Relaxed structures from a DFT study of a Si dangling bond (backed by two N and one O) near the interface of Si4O5N2 on Si(001)

They can include metastable forms and reference structures, such as a clean host or a free molecule. Learned potentials proposed many of the starting structures, and made any amorphous part.

A reaction's end (H8N23O54Si154, net moment 1 μB), relaxed in r2SCAN:
239
Lattice="11.5491 0 0 0 11.5491 0 -0.5436 -0.5228 28.8671" pbc="T T T"
O 10.896 7.214 0.18
O 0.393 11.307 0.314
O 3.305 11.281 0.349
Si 10.299 11.381 0.511
Si 2.195 3.5 0.627
Si 9.287 3.799 0.595
O 5.137 5.967 0.612
Si 4.553 7.473 0.688
Si 4.94 11.182 0.681
Si 5.194 3.235 0.823
Si 9.451 7.386 1.017
Si 2.252 7.548 1.029
Si 1.842 11.309 1.136
Si 9.551 1.749 1.825
O 5.522 8.01 1.886
Si 1.772 5.475 2.006
Si 9.534 9.535 1.952
Si 5.481 1.417 2.146
Si 5.453 5.18 2.056
Si 1.828 1.795 2.229
Si 9.348 5.47 2.255
Si 5.509 9.602 2.332
Si 1.805 9.384 2.393
Si 7.574 1.696 3.271
Si 11.346 1.839 3.412
Si 11.389 5.528 3.425
Si 7.363 5.577 3.435
Si 7.606 9.621 3.396
Si 3.621 5.526 3.504
Si 11.318 9.432 3.512
Si 3.686 1.703 3.629
Si 3.662 9.535 3.768
Si 7.483 3.625 4.743
Si 7.482 7.588 4.711
Si 7.57 -0.088 4.819
Si 11.339 7.475 4.805
Si 11.347 11.43 4.778
Si 3.681 3.662 4.917
Si 11.367 3.682 4.861
Si 3.675 7.479 4.88
Si 3.623 11.434 5.054
Si 9.395 7.522 6.133
Si 9.465 -0.111 6.19
Si 1.731 3.673 6.237
Si 5.627 3.664 6.214
Si 9.403 3.691 6.161
Si 1.714 7.522 6.185
Si 5.621 7.547 6.182
Si 5.642 11.423 6.216
Si 1.648 11.432 6.25
Si 5.636 5.622 7.546
Si 9.409 5.624 7.533
Si 1.692 9.472 7.524
Si 5.599 9.481 7.539
Si 9.432 9.476 7.501
Si 1.706 1.778 7.611
Si 5.61 1.765 7.59
Si 9.441 1.791 7.569
Si 1.729 5.623 7.573
Si 3.664 1.765 8.914
Si 7.521 1.776 8.936
Si 3.684 5.644 8.905
Si 7.524 5.64 8.935
Si 11.342 5.639 8.918
Si 3.633 9.51 8.855
Si 7.52 9.505 8.891
Si 11.345 9.496 8.894
Si 11.35 1.791 8.957
Si 3.671 3.695 10.25
Si 3.648 7.615 10.233
Si 3.647 -0.154 10.27
Si -0.186 -0.147 10.303
Si 7.508 -0.141 10.303
Si -0.186 3.713 10.288
Si 7.511 3.703 10.267
Si -0.183 7.6 10.256
Si 7.518 7.6 10.253
Si 5.552 -0.128 11.647
Si 1.761 3.692 11.627
Si 5.585 3.723 11.615
Si 9.427 3.679 11.607
Si 1.74 7.591 11.635
Si 9.447 7.643 11.596
Si 5.573 7.685 11.58
Si 1.756 -0.145 11.673
Si 9.439 -0.124 11.662
Si 5.507 5.736 12.836
Si 9.452 5.665 12.812
Si 1.747 5.63 12.948
Si 1.745 1.787 13.04
Si 5.559 1.8 12.996
Si 9.435 1.793 13.036
Si 9.439 9.526 13.045
Si 1.796 9.492 13.062
Si 5.617 9.546 13.075
Si 7.489 5.818 14.017
Si -0.239 5.528 14.205
Si 3.673 5.73 14.318
Si -0.183 1.755 14.414
Si 7.477 1.769 14.361
Si 3.67 1.88 14.418
Si -0.168 9.482 14.373
Si 3.723 9.486 14.486
Si 7.554 9.654 14.483
Si 7.303 3.907 15.264
Si -0.16 7.443 15.516
Si 7.492 7.585 15.568
Si 3.812 -0.064 15.737
Si 11.25 3.695 15.741
Si -0.155 -0.186 15.799
Si 3.588 3.868 15.759
Si 3.706 7.539 15.889
Si 7.658 0.014 16.012
Si 9.062 3.92 16.702
Si 5.615 4.486 16.803
Si 9.446 7.135 16.751
Si 1.845 0.104 16.915
Si 1.613 4.495 16.966
Si 5.759 6.844 16.955
Si 1.63 7.026 16.955
Si 5.635 -0.015 17.259
H 1.819 1.511 17.403
N 9.279 5.477 17.394
Si 9.7 0.004 17.465
O 8.334 2.789 17.716
O 5.391 10.145 18.168
O 6.082 3.981 18.33
O 1.302 8.001 18.266
N 5.697 1.367 18.355
O 1.673 3.78 18.427
N 9.708 7.694 18.388
O 10.233 1.154 18.536
O 6.287 7.03 18.507
O 9.445 10.296 18.465
Si 6.942 2.616 18.558
Si 9.68 6.067 18.928
O 11.128 5.56 19.44
Si 9.351 8.989 19.407
N 3.582 -0.054 19.524
O 3.416 8.724 19.525
Si 4.437 9.988 19.491
Si 4.529 1.425 19.676
Si 1.812 8.488 19.728
Si 1.882 3.142 19.887
Si 7.13 7.109 19.894
Si 10.846 1.349 20.037
N 1.006 1.578 19.98
O 7.476 2.319 20.046
N 7.78 8.722 20.041
N 8.481 5.969 20.122
N 3.455 2.626 20.203
Si 2.05 0.162 20.261
N 1.276 10.102 20.302
O 1.359 7.192 20.691
O 10.382 9.05 20.723
Si 0.454 5.781 20.793
O 5.373 9.754 20.797
O 7.477 -0.247 20.876
O 10.606 0.03 20.95
O 10.12 2.523 20.896
O 1.359 4.393 20.896
H 6.133 6.874 20.939
Si 6.971 9.784 21.102
Si 6.999 1.277 21.217
N 5.319 1.404 21.253
Si -0.155 10.207 21.27
Si 9.027 5.68 21.722
N 2.579 0.709 21.91
N 10.765 5.901 22.022
Si 3.951 2.133 22.053
O 8.652 4.194 22.235
Si 9.237 2.693 22.267
H 1.773 1.045 22.433
H 3.71 3.544 22.434
H 2.965 -0.041 22.478
O 7.934 1.737 22.455
O 8.104 6.72 22.556
O 7.26 9.273 22.63
O 0.381 10.362 22.81
Si 7.213 7.809 23.336
O 5.629 7.402 23.395
O 10.168 2.381 23.55
O 4.151 1.665 23.666
H 1.438 4.927 23.671
Si 10.964 6.137 23.723
O 10.784 7.721 24.086
H 7.059 4.357 24.305
N 0.852 5.426 24.328
Si 0.942 10.829 24.297
O 2.484 -0.195 24.432
O 3.214 8.05 24.387
O 9.654 5.503 24.46
O 0.066 0.556 24.747
Si 4.699 7.463 24.721
N 7.835 7.709 24.935
Si 3.63 0.874 24.955
Si 10.436 1.642 24.96
N 7.104 4.908 25.151
N 0.857 9.414 25.224
Si 8.382 6.037 25.317
O 4.591 5.963 25.374
Si 10.879 8.69 25.384
O 9.79 9.876 25.454
O 4.87 0.046 25.559
O 9.154 0.866 25.57
Si 2.196 8.444 25.614
N 5.378 8.545 25.87
O 10.877 2.773 26.007
Si 1.352 5.489 25.982
O 3.057 1.864 26.114
Si 7.059 8.762 26.072
N 7.275 10.478 26.079
Si 5.73 5.079 26.159
O 1.83 7.008 26.275
Si 8.89 10.972 26.258
O 2.474 4.388 26.376
Si 5.942 -0.183 26.748
O 2.966 9.325 26.716
N 5.105 3.601 26.782
O 10.851 7.847 26.752
N 8.859 6.075 26.948
Si 3.409 3.205 26.989
N 0.006 5.202 27.019
Si 4.462 9.03 27.227
O 6.478 1.225 27.341
Si -0.412 3.573 27.374
O 6.284 5.958 27.419
Si 10.443 6.437 27.444
O 7.461 8.3 27.581
O 9.24 11.011 27.843
Si 6.086 2.7 27.931
Si 7.617 6.709 27.96
N 5.135 10.433 27.976
O 0.732 2.759 28.163
O 4.376 7.803 28.252
O 7.459 3.384 28.447
O 9.933 3.597 28.422
H 1.191 7.292 28.545
N 3.194 2.925 28.714

A reaction's end (H8N23O54Si154, net moment 1 μB), relaxed in r2SCAN:
239
Lattice="11.5491 0 0 0 11.5491 0 -0.5436 -0.5228 28.8671" pbc="T T T"
O 10.974 7.303 0.142
O 3.34 11.342 0.318
O 0.436 11.364 0.29
Si 9.357 3.832 0.52
Si 10.341 11.433 0.483
O 5.185 6.037 0.591
Si 4.615 7.551 0.649
Si 4.984 11.276 0.608
Si 2.212 3.577 0.677
Si 5.207 3.284 0.845
Si 9.536 7.465 0.995
Si 2.313 7.599 1.008
Si 1.882 11.366 1.113
Si 9.598 1.795 1.8
O 5.582 8.082 1.849
Si 5.51 5.244 2.032
Si 1.831 5.544 2.032
Si 9.598 9.594 1.951
Si 5.509 1.459 2.147
Si 1.867 1.834 2.241
Si 9.45 5.513 2.187
Si 5.571 9.68 2.274
Si 1.852 9.434 2.369
Si 7.616 1.724 3.255
Si 11.378 1.86 3.411
Si 7.448 5.598 3.384
Si 11.441 5.567 3.43
Si 7.654 9.655 3.376
Si 3.689 5.568 3.507
Si 11.373 9.463 3.51
Si 3.72 1.723 3.642
Si 3.721 9.576 3.73
Si 7.524 3.653 4.723
Si 7.53 7.604 4.684
Si 7.607 -0.067 4.809
Si 11.377 7.506 4.81
Si 11.382 11.45 4.784
Si 3.72 3.691 4.916
Si 11.399 3.706 4.857
Si 3.723 7.521 4.869
Si 3.659 11.445 5.057
Si 9.425 7.533 6.132
Si 9.493 -0.109 6.192
Si 1.763 3.683 6.236
Si 5.667 3.673 6.209
Si 9.433 3.7 6.16
Si 1.755 7.535 6.182
Si 5.668 7.552 6.171
Si 5.679 11.422 6.216
Si 1.681 11.433 6.255
Si 5.662 5.625 7.547
Si 9.428 5.629 7.538
Si 1.715 9.472 7.535
Si 5.632 9.475 7.544
Si 9.451 9.476 7.509
Si 1.731 1.779 7.611
Si 5.639 1.764 7.586
Si 9.463 1.791 7.569
Si 1.752 5.629 7.575
Si 3.688 1.747 8.913
Si 7.542 1.754 8.942
Si 3.705 5.63 8.909
Si 11.359 5.629 8.927
Si 3.656 9.489 8.862
Si 7.544 9.484 8.911
Si 11.361 9.479 8.904
Si 11.369 1.774 8.959
Si 7.541 5.627 8.95
Si 3.658 7.592 10.249
Si -0.179 -0.168 10.313
Si 3.657 -0.176 10.277
Si 7.52 -0.165 10.321
Si -0.179 3.69 10.295
Si 3.681 3.671 10.25
Si 7.519 3.675 10.276
Si -0.179 7.583 10.277
Si 7.529 7.578 10.284
Si 1.768 3.648 11.63
Si 9.431 3.632 11.622
Si 5.586 3.677 11.622
Si 9.456 7.602 11.637
Si 5.573 7.656 11.61
Si 1.759 -0.182 11.684
Si 5.555 -0.169 11.66
Si 9.449 -0.164 11.687
Si 1.745 7.551 11.654
Si 9.463 5.604 12.843
Si 5.51 5.686 12.84
Si 5.542 1.751 13.012
Si 1.74 5.574 12.958
Si 1.735 1.744 13.056
Si 9.429 1.746 13.066
Si 1.793 9.452 13.083
Si 5.598 9.518 13.115
Si 9.431 9.491 13.088
Si 7.486 5.762 14.029
Si -0.231 5.415 14.245
Si 3.67 5.661 14.312
Si -0.19 1.69 14.446
Si 7.45 1.714 14.379
Si 3.655 1.802 14.441
Si -0.164 9.403 14.404
Si 3.697 9.452 14.54
Si 7.528 9.622 14.53
Si 7.29 3.849 15.275
Si -0.163 7.339 15.523
Si 7.476 7.528 15.579
Si -0.186 -0.258 15.82
Si 3.723 -0.104 15.835
Si -0.297 3.592 15.84
Si 3.574 3.794 15.752
Si 3.696 7.46 15.88
Si 7.57 -0.007 16.077
Si 9.019 3.823 16.742
Si 9.428 7.039 16.741
Si 5.587 4.414 16.8
Si 5.735 6.764 16.948
Si 1.64 6.867 16.932
Si 1.744 0.168 17.057
H 1.713 1.665 17.066
Si 1.665 4.357 17.079
Si 5.524 -0.037 17.385
Si 9.645 -0.023 17.44
N 9.242 5.391 17.413
O 8.224 2.703 17.733
O 1.318 7.85 18.225
O 5.997 3.912 18.348
O 5.247 10.112 18.27
N 9.683 7.623 18.368
O 9.376 10.252 18.418
O 10.248 1.15 18.465
O 6.221 6.916 18.514
N 5.576 1.299 18.554
Si 6.85 2.555 18.622
O 1.942 3.697 18.567
Si 9.653 6.004 18.937
Si 9.269 8.932 19.346
Si 1.798 -0.055 19.404
O 11.1 5.472 19.448
O 3.33 8.669 19.632
Si 4.36 9.923 19.632
Si 1.714 8.387 19.687
N 3.49 -0.13 19.841
Si 7.081 7.03 19.887
Si 4.484 1.284 19.976
Si 10.843 1.349 19.984
N 1.031 1.488 19.976
N 7.692 8.657 19.966
O 7.472 2.305 20.087
Si 1.902 3.053 20.061
N 8.452 5.918 20.129
N 1.081 9.995 20.068
N 3.466 2.574 20.62
O 1.295 7.125 20.697
O 10.237 9.003 20.681
O 7.475 -0.319 20.797
O 10.484 0.006 20.79
Si 0.401 5.708 20.817
O 10.178 2.549 20.854
O 5.349 9.683 20.89
O 1.303 4.319 20.979
H 6.103 6.798 20.951
Si 6.969 9.72 21.077
Si -0.287 10.185 21.136
Si 7.112 1.202 21.237
N 5.433 1.326 21.444
Si 8.994 5.627 21.734
H 2.69 10.539 21.894
N 10.724 5.854 22.031
Si 4.413 2.556 22.144
O 8.631 4.132 22.231
Si 9.329 2.675 22.259
O 8.106 1.612 22.436
H 2.367 9.022 22.434
O 8.081 6.668 22.568
O 7.326 9.25 22.596
N 2.589 9.967 22.728
O 0.145 10.29 22.669
H 3.496 9.928 23.176
Si 7.243 7.806 23.332
O 5.653 7.423 23.387
O 10.284 2.458 23.529
O 3.832 2.064 23.588
Si 10.96 6.152 23.718
H 1.223 4.692 23.751
O 10.779 7.734 24.04
Si 1.161 10.768 23.96
N 0.882 5.474 24.297
H 7.11 4.364 24.383
O 3.272 8.027 24.39
O 2.529 0.022 24.505
O 0.152 0.465 24.456
O 9.659 5.515 24.467
Si 4.762 7.491 24.738
Si 3.616 1.103 24.916
Si 10.654 1.596 24.861
N 7.855 7.753 24.927
N 0.947 9.423 25.039
N 7.146 4.951 25.204
Si 8.413 6.092 25.331
Si 10.958 8.753 25.299
O 5.002 0.368 25.376
O 4.651 6.021 25.428
O 9.829 9.891 25.446
O 9.344 0.913 25.555
Si 2.221 8.464 25.579
N 5.42 8.649 25.825
O -0.353 2.705 25.919
Si 1.365 5.53 25.962
Si 7.107 8.866 26.036
N 7.326 10.589 26.006
O 3.118 1.989 26.173
Si 5.788 5.151 26.22
Si 8.97 11.035 26.218
O 1.847 7.042 26.255
O 2.507 4.474 26.399
Si 5.982 -0.033 26.627
O 10.953 7.889 26.673
O 2.982 9.36 26.675
N 5.139 3.697 26.842
N 8.906 6.181 26.95
Si 3.444 3.318 27.047
N 0.012 5.215 26.985
Si 4.491 9.13 27.175
O 6.555 1.326 27.313
Si -0.361 3.556 27.289
O 6.344 6.066 27.449
Si 10.507 6.506 27.405
O 7.502 8.419 27.554
O 9.267 11.042 27.821
N 5.127 10.586 27.853
Si 6.105 2.758 27.963
Si 7.679 6.836 27.958
O 9.84 3.471 28.148
O 4.443 7.922 28.234
O 0.714 2.839 28.251
H 1.248 7.311 28.52
O 7.418 3.488 28.555
N 3.204 3.016 28.756

A reaction's end (H8N23O54Si154, net moment 1 μB), relaxed in r2SCAN:
239
Lattice="11.5491 0 0 0 11.5491 0 -0.5436 -0.5228 28.8671" pbc="T T T"
O 10.888 7.253 0.172
O 0.382 11.342 0.29
O 3.293 11.317 0.316
Si 10.287 11.407 0.498
Si 2.195 3.535 0.633
Si 9.283 3.829 0.58
O 5.137 6.012 0.584
Si 4.56 7.523 0.649
Si 4.935 11.244 0.619
Si 5.197 3.271 0.811
Si 9.442 7.429 1.006
Si 2.26 7.577 1.012
Si 1.834 11.34 1.113
Si 9.551 1.776 1.814
O 5.544 8.061 1.832
Si 5.459 5.223 2.03
Si 1.784 5.508 2.006
Si 9.542 9.566 1.955
Si 5.482 1.448 2.126
Si 1.83 1.817 2.223
Si 9.353 5.503 2.237
Si 5.526 9.654 2.279
Si 1.81 9.414 2.374
Si 7.576 1.712 3.264
Si 11.348 1.854 3.407
Si 11.393 5.549 3.417
Si 7.37 5.596 3.423
Si 7.608 9.645 3.385
Si 3.637 5.551 3.496
Si 11.33 9.448 3.508
Si 3.693 1.72 3.62
Si 3.683 9.562 3.733
Si 7.49 3.642 4.736
Si 7.491 7.605 4.704
Si 7.579 -0.073 4.817
Si 11.351 7.49 4.805
Si 11.36 11.443 4.777
Si 3.696 3.68 4.909
Si 11.374 3.699 4.855
Si 3.695 7.507 4.865
Si 3.641 11.445 5.044
Si 9.405 7.529 6.133
Si 9.476 -0.107 6.189
Si 1.745 3.681 6.23
Si 5.639 3.67 6.216
Si 9.412 3.699 6.161
Si 1.734 7.532 6.179
Si 5.636 7.555 6.183
Si 1.667 11.434 6.247
Si 5.656 11.426 6.219
Si 9.42 5.629 7.54
Si 1.713 9.475 7.528
Si 5.619 9.482 7.549
Si 9.448 9.478 7.506
Si 1.727 1.781 7.607
Si 5.628 1.766 7.593
Si 9.457 1.793 7.568
Si 1.75 5.628 7.571
Si 5.652 5.627 7.552
Si 3.683 1.757 8.919
Si 7.541 1.765 8.943
Si 3.702 5.638 8.913
Si 11.361 5.636 8.92
Si 3.652 9.501 8.867
Si 7.543 9.495 8.906
Si 11.364 9.489 8.898
Si 11.37 1.784 8.954
Si 7.537 5.634 8.953
Si -0.162 -0.156 10.307
Si 3.668 -0.162 10.281
Si 7.534 -0.152 10.319
Si -0.162 3.703 10.289
Si 3.694 3.683 10.259
Si 7.53 3.686 10.282
Si -0.16 7.592 10.266
Si 3.67 7.603 10.251
Si 7.542 7.593 10.281
Si 1.783 3.667 11.635
Si 5.603 3.691 11.634
Si 9.455 3.654 11.616
Si 9.48 7.62 11.625
Si 5.592 7.675 11.61
Si 1.776 -0.161 11.686
Si 5.575 -0.148 11.661
Si 9.471 -0.143 11.677
Si 1.76 7.574 11.652
Si 9.498 5.628 12.836
Si 5.552 5.709 12.845
Si 5.568 1.764 13.027
Si 1.774 5.601 12.956
Si 1.765 1.765 13.06
Si 9.476 1.771 13.055
Si 1.82 9.476 13.082
Si 5.624 9.54 13.114
Si 9.477 9.51 13.071
Si 7.534 5.787 14.038
Si -0.194 5.463 14.242
Si 3.711 5.692 14.306
Si 7.507 1.74 14.364
Si -0.129 9.461 14.41
Si -0.152 1.712 14.453
Si 3.679 1.808 14.458
Si 3.724 9.492 14.539
Si 7.58 9.634 14.496
Si 7.358 3.869 15.282
Si -0.106 7.396 15.514
Si 7.548 7.564 15.584
Si 3.634 3.824 15.738
Si -0.23 3.634 15.82
Si -0.107 -0.213 15.855
Si 3.699 -0.089 15.87
Si 3.748 7.498 15.87
Si 7.667 -0.003 16.019
Si 9.11 3.881 16.733
Si 5.649 4.455 16.793
Si 9.511 7.103 16.763
Si 5.796 6.81 16.937
Si 1.694 6.923 16.925
Si 1.725 4.426 17.034
H 1.767 1.655 17.135
Si 5.634 -0.045 17.245
Si 1.762 0.152 17.218
N 9.324 5.447 17.399
Si 9.712 -0.033 17.463
O 8.368 2.797 17.791
O 5.498 10.076 18.131
O 1.363 7.863 18.244
O 6.08 3.964 18.341
N 5.741 1.351 18.366
N 9.797 7.646 18.406
O 10.243 1.125 18.533
O 2.012 3.816 18.536
O 6.3 6.981 18.498
O 9.481 10.248 18.459
Si 6.959 2.618 18.588
Si 9.731 6.019 18.937
N 3.695 -0.111 19.436
Si 9.402 8.945 19.406
Si 4.511 9.919 19.433
O 11.162 5.463 19.463
O 3.46 8.675 19.475
Si 1.968 0.004 19.68
Si 4.611 1.324 19.689
Si 1.854 8.388 19.69
N 1.038 1.611 19.948
Si 7.158 7.057 19.872
Si 10.886 1.353 20.019
Si 1.944 3.109 19.989
N 7.824 8.657 20.009
O 7.406 2.322 20.11
N 8.509 5.921 20.111
N 1.268 9.966 20.186
N 3.522 2.535 20.474
O 1.399 7.117 20.689
O 5.437 9.686 20.748
O 7.581 -0.308 20.821
Si 0.474 5.73 20.819
O 10.376 9.032 20.756
O 10.701 0.011 20.905
O 10.116 2.492 20.892
H 6.166 6.825 20.922
O 1.381 4.345 20.98
Si 7.032 9.733 21.054
Si 7.051 1.178 21.225
Si -0.094 10.168 21.215
N 5.363 1.125 21.298
N 2.583 0.351 21.709
Si 9.026 5.646 21.721
Si 3.862 1.595 21.942
N 10.763 5.878 22.028
H 2.85 11.009 22.123
H 1.756 0.654 22.212
O 8.634 4.162 22.231
Si 9.238 2.668 22.261
O 7.967 1.664 22.465
O 8.097 6.686 22.552
O 7.301 9.255 22.594
O 0.439 10.339 22.761
H 4.755 10.312 23.217
Si 7.215 7.8 23.309
O 5.621 7.421 23.36
O 3.837 1.931 23.533
O 10.168 2.415 23.554
H 1.343 4.829 23.704
Si 10.952 6.152 23.722
O 10.774 7.735 24.084
Si 0.934 10.85 24.249
H 7.062 4.372 24.314
N 0.849 5.456 24.325
O 3.193 8.073 24.349
O 2.462 -0.124 24.404
O 9.641 5.519 24.461
O 0.033 0.555 24.698
Si 4.685 7.499 24.681
Si 3.544 1.003 24.885
N 7.817 7.732 24.915
Si 10.44 1.666 24.955
N 7.095 4.938 25.151
N 0.84 9.45 25.194
Si 8.371 6.068 25.312
O 4.892 0.268 25.398
O 4.583 6.009 25.355
Si 10.863 8.724 25.37
O 9.763 9.902 25.442
O 9.157 0.909 25.587
Si 2.176 8.478 25.575
N 5.356 8.605 25.815
O 10.924 2.79 25.993
Si 1.335 5.534 25.979
Si 7.039 8.813 26.028
N 7.244 10.536 26.014
O 3.015 1.962 26.071
Si 5.719 5.129 26.149
Si 8.868 11.005 26.244
O 1.806 7.056 26.254
O 2.471 4.461 26.396
Si 5.908 -0.091 26.639
O 10.844 7.888 26.744
O 2.947 9.372 26.663
N 5.09 3.654 26.773
N 8.846 6.127 26.942
Si 3.397 3.271 26.995
N -0.011 5.239 27.013
Si 4.443 9.09 27.174
O 6.472 1.286 27.278
Si -0.411 3.604 27.363
O 6.271 6.02 27.401
Si 10.432 6.478 27.437
O 7.436 8.363 27.544
O 9.201 11.011 27.834
Si 6.078 2.742 27.912
Si 7.603 6.776 27.944
N 5.083 10.533 27.87
O 0.729 2.804 28.169
O 4.371 7.875 28.217
O 7.445 3.424 28.443
O 9.911 3.606 28.381
H 1.184 7.307 28.531
N 3.191 2.956 28.707

A reaction's end (H8N23O54Si154, net moment 1 μB), relaxed in HSE06:
239
Lattice="11.5491 0 0 0 11.5491 0 -0.5436 -0.5228 28.8671" pbc="T T T"
O 10.873 7.282 0.178
O 3.27 11.325 0.335
O 0.367 11.358 0.308
Si 10.276 11.425 0.532
Si 9.271 3.835 0.606
O 5.135 6.037 0.617
Si 2.178 3.576 0.7
Si 4.545 7.54 0.681
Si 4.906 11.259 0.655
Si 5.176 3.306 0.867
Si 9.435 7.453 1.026
Si 2.25 7.583 1.06
Si 1.814 11.356 1.137
Si 9.542 1.787 1.844
O 5.553 8.094 1.829
Si 9.532 9.586 1.984
Si 5.464 1.464 2.15
Si 5.453 5.257 2.07
Si 1.771 5.527 2.068
Si 1.819 1.829 2.252
Si 9.347 5.519 2.25
Si 5.514 9.672 2.308
Si 1.793 9.431 2.401
Si 7.564 1.721 3.28
Si 11.338 1.859 3.433
Si 7.369 5.61 3.449
Si 7.598 9.658 3.409
Si 3.631 5.565 3.535
Si 11.374 5.561 3.451
Si 11.317 9.456 3.536
Si 3.68 1.727 3.648
Si 3.67 9.568 3.754
Si 7.487 7.617 4.728
Si 7.573 -0.063 4.838
Si 7.477 3.647 4.753
Si 11.338 7.499 4.834
Si 11.351 11.448 4.802
Si 3.688 3.686 4.934
Si 11.36 3.703 4.879
Si 3.684 7.519 4.896
Si 3.635 11.449 5.067
Si 9.468 -0.108 6.21
Si 1.733 3.683 6.248
Si 5.632 3.671 6.235
Si 9.398 3.698 6.177
Si 1.722 7.534 6.202
Si 9.395 7.533 6.156
Si 5.63 7.559 6.201
Si 5.651 11.425 6.237
Si 1.66 11.431 6.266
Si 9.414 5.627 7.548
Si 1.706 9.473 7.546
Si 9.44 9.478 7.521
Si 1.719 1.78 7.619
Si 5.621 1.765 7.607
Si 9.448 1.792 7.581
Si 1.739 5.627 7.584
Si 5.641 5.626 7.56
Si 5.614 9.483 7.565
Si 3.675 1.749 8.928
Si 3.693 5.633 8.922
Si 11.351 5.629 8.93
Si 3.647 9.493 8.881
Si 7.538 9.488 8.921
Si 11.356 9.484 8.911
Si 7.534 1.755 8.954
Si 11.361 1.777 8.964
Si 7.529 5.629 8.954
Si -0.171 -0.162 10.316
Si 3.662 -0.172 10.291
Si 7.529 -0.164 10.331
Si -0.168 3.696 10.295
Si 3.688 3.675 10.262
Si 7.525 3.681 10.279
Si -0.169 7.583 10.274
Si 3.662 7.592 10.26
Si 7.536 7.577 10.287
Si 9.445 3.644 11.613
Si 1.777 3.656 11.631
Si 5.602 3.683 11.625
Si 9.473 7.601 11.626
Si 5.587 7.655 11.607
Si 1.767 -0.175 11.687
Si 5.569 -0.167 11.665
Si 9.466 -0.16 11.687
Si 1.753 7.554 11.652
Si 9.502 5.61 12.841
Si 5.544 5.69 12.843
Si 5.574 1.756 13.009
Si 9.459 1.762 13.048
Si 1.77 5.583 12.957
Si 1.758 1.754 13.051
Si 1.812 9.455 13.072
Si 5.626 9.514 13.109
Si 9.461 9.484 13.073
Si 7.528 5.779 14.025
Si -0.188 5.43 14.252
Si 3.705 5.663 14.312
Si -0.168 1.713 14.434
Si 7.498 1.729 14.365
Si 3.686 1.818 14.424
Si -0.139 9.402 14.397
Si 3.72 9.439 14.519
Si 7.57 9.611 14.512
Si 7.357 3.865 15.267
Si -0.097 7.348 15.535
Si 7.551 7.534 15.586
Si -0.188 -0.24 15.787
Si 3.745 -0.105 15.781
Si -0.218 3.61 15.84
Si 3.639 3.798 15.753
Si 3.751 7.457 15.873
Si 7.651 -0.017 16.025
Si 9.108 3.857 16.711
Si 5.658 4.434 16.787
Si 9.51 7.062 16.765
Si 5.803 6.78 16.934
Si 1.712 6.851 16.934
Si 1.752 0.172 16.975
H 1.73 1.668 17.061
Si 1.75 4.343 17.098
Si 5.604 -0.036 17.243
N 9.314 5.411 17.421
Si 9.695 -0.046 17.466
O 8.334 2.732 17.714
O 5.404 10.089 18.128
O 1.397 7.826 18.243
O 6.076 3.925 18.34
N 5.681 1.329 18.409
N 9.799 7.614 18.412
O 6.294 6.97 18.503
O 9.514 10.222 18.456
O 10.244 1.099 18.554
Si 6.952 2.579 18.555
O 2.06 3.661 18.597
Si 9.722 5.993 18.947
Si 1.855 -0.077 19.293
Si 9.421 8.922 19.402
Si 4.463 9.912 19.436
N 3.595 -0.127 19.547
O 11.144 5.427 19.49
O 3.451 8.651 19.554
Si 1.839 8.341 19.691
Si 4.581 1.288 19.754
Si 7.16 7.05 19.866
Si 10.881 1.295 20.041
N 1.06 1.438 19.955
O 7.517 2.274 20.036
N 7.83 8.652 19.997
Si 1.919 2.991 20.066
N 8.503 5.925 20.126
N 1.251 9.978 20.099
N 3.443 2.364 20.668
O 1.391 7.076 20.696
O 5.435 9.755 20.744
O 7.624 -0.334 20.801
Si 0.456 5.684 20.84
O 10.411 9.013 20.751
O 10.624 -0.028 20.924
O 10.214 2.481 20.934
H 6.162 6.85 20.923
O 1.332 4.263 20.996
Si 7.051 9.725 21.038
Si 7.162 1.174 21.171
Si -0.079 10.181 21.186
N 5.484 1.199 21.286
Si 9.014 5.657 21.735
H 4.268 10.703 21.794
H 2.646 10.969 21.784
N 10.751 5.88 22.048
Si 4.033 1.519 22.08
N 3.519 -0.294 22.223
O 8.642 4.155 22.201
Si 9.291 2.686 22.272
O 8.051 1.644 22.425
O 8.064 6.686 22.559
O 7.266 9.252 22.58
O 0.583 10.405 22.684
H 3.428 10.958 23.193
Si 7.184 7.804 23.317
O 5.587 7.451 23.371
O 3.843 1.946 23.617
O 10.148 2.49 23.615
Si 10.929 6.172 23.743
H 1.226 4.746 23.765
O 10.755 7.755 24.098
Si 0.897 10.896 24.234
N 0.825 5.473 24.34
H 7.045 4.382 24.354
O 3.185 8.117 24.351
O 2.389 -0.016 24.504
O 9.601 5.549 24.455
O -0.067 0.546 24.644
Si 4.667 7.522 24.706
N 7.781 7.758 24.919
Si 3.508 1.071 25.005
Si 10.405 1.693 24.992
N 7.072 4.967 25.174
N 0.814 9.482 25.157
Si 8.345 6.099 25.328
O 4.836 0.272 25.444
O 4.573 6.037 25.374
Si 10.84 8.75 25.383
O 9.733 9.919 25.469
O 9.128 0.933 25.625
Si 2.15 8.51 25.569
N 5.328 8.633 25.835
O 10.953 2.771 26.038
Si 1.307 5.563 25.997
Si 7.01 8.839 26.046
N 7.215 10.564 26.037
O 2.99 2.034 26.16
Si 5.706 5.163 26.184
O 1.766 7.093 26.232
Si 8.842 11.025 26.282
O 2.458 4.519 26.433
Si 5.875 -0.08 26.685
O 10.843 7.911 26.748
O 2.919 9.4 26.656
N 5.072 3.699 26.819
N 8.834 6.171 26.947
N -0.038 5.258 27.022
Si 3.381 3.351 27.077
Si 4.405 9.105 27.199
O 6.412 1.312 27.299
Si -0.423 3.621 27.398
O 6.267 6.059 27.419
Si 10.418 6.507 27.451
O 7.422 8.392 27.551
N 5.052 10.539 27.9
O 9.181 11.023 27.863
Si 6.046 2.766 27.96
Si 7.6 6.812 27.963
O 0.72 2.863 28.227
O 4.307 7.886 28.227
O 9.872 3.609 28.372
O 7.424 3.42 28.48
H 1.187 7.282 28.568
N 3.173 3.02 28.768
